Relaxed crystal structures

SrIr4In2Ge4 (I-42m), relaxed in HSE06:
{"group": "I-42m", "cell": {"a": 6.935, "c": 8.734}, "sites": [["Sr", "2a", 0, 0, 0], ["Ir", "8i", 0.1564, 0.1564, 0.3971], ["In", "4c", 0, 0.5, 0], ["Ge", "8i", 0.1832, 0.1832, 0.694]]}

SnGe6Si (I-42m), relaxed in HSEsol:
{"group": "I-42m", "cell": {"a": 5.715, "c": 11.385}, "sites": [["Sn", "2a", 0, 0, 0], ["Si", "2b", 0, 0, 0.5], ["Ge", "4d", 0, 0.5, 0.25], ["Ge", "8i", 0.2657, 0.2657, 0.1279]]}

Ru2TiGe (Fm-3m), relaxed in HSE06:
{"group": "Fm-3m", "cell": {"a": 6.013}, "sites": [["Ti", "4a", 0, 0, 0], ["Ge", "4b", 0.5, 0.5, 0.5], ["Ru", "8c", 0.25, 0.25, 0.25]]}

Ru2HfGe (Fm-3m), relaxed in HSE06:
{"group": "Fm-3m", "cell": {"a": 6.2}, "sites": [["Hf", "4a", 0, 0, 0], ["Ge", "4b", 0.5, 0.5, 0.5], ["Ru", "8c", 0.25, 0.25, 0.25]]}

Os2TiGe (Fm-3m), relaxed in HSE06:
{"group": "Fm-3m", "cell": {"a": 6.064}, "sites": [["Ti", "4a", 0, 0, 0], ["Ge", "4b", 0.5, 0.5, 0.5], ["Os", "8c", 0.25, 0.25, 0.25]]}

Ru4Ge3Si (R3), relaxed in HSE06:
{"group": "R3", "cell": {"a": 6.808, "c": 8.227}, "sites": [["Ru", "3a", 0, 0, 0.13], ["Ru", "9b", 0.0819, 0.6605, 0.2974], ["Si", "3a", 0, 0, 0.8395], ["Ge", "9b", 0.2767, 0.0505, 0.3919]]}

Ru2ZrGe (Fm-3m), relaxed in HSE06:
{"group": "Fm-3m", "cell": {"a": 6.218}, "sites": [["Zr", "4a", 0, 0, 0], ["Ge", "4b", 0.5, 0.5, 0.5], ["Ru", "8c", 0.25, 0.25, 0.25]]}

Ru2TiGe (P4/mmm), relaxed in HSE06:
{"group": "P4/mmm", "cell": {"a": 4.216, "c": 3.066}, "sites": [["Ti", "1a", 0, 0, 0], ["Ge", "1c", 0.5, 0.5, 0], ["Ru", "2e", 0, 0.5, 0.5]]}

Ru2TiGe (P63/mmc), relaxed in HSE06:
{"group": "P6_3/mmc", "cell": {"a": 4.136, "c": 8.074}, "sites": [["Ge", "2a", 0, 0, 0], ["Ti", "2c", "1/3", "2/3", 0.25], ["Ru", "4f", "1/3", "2/3", 0.595]]}
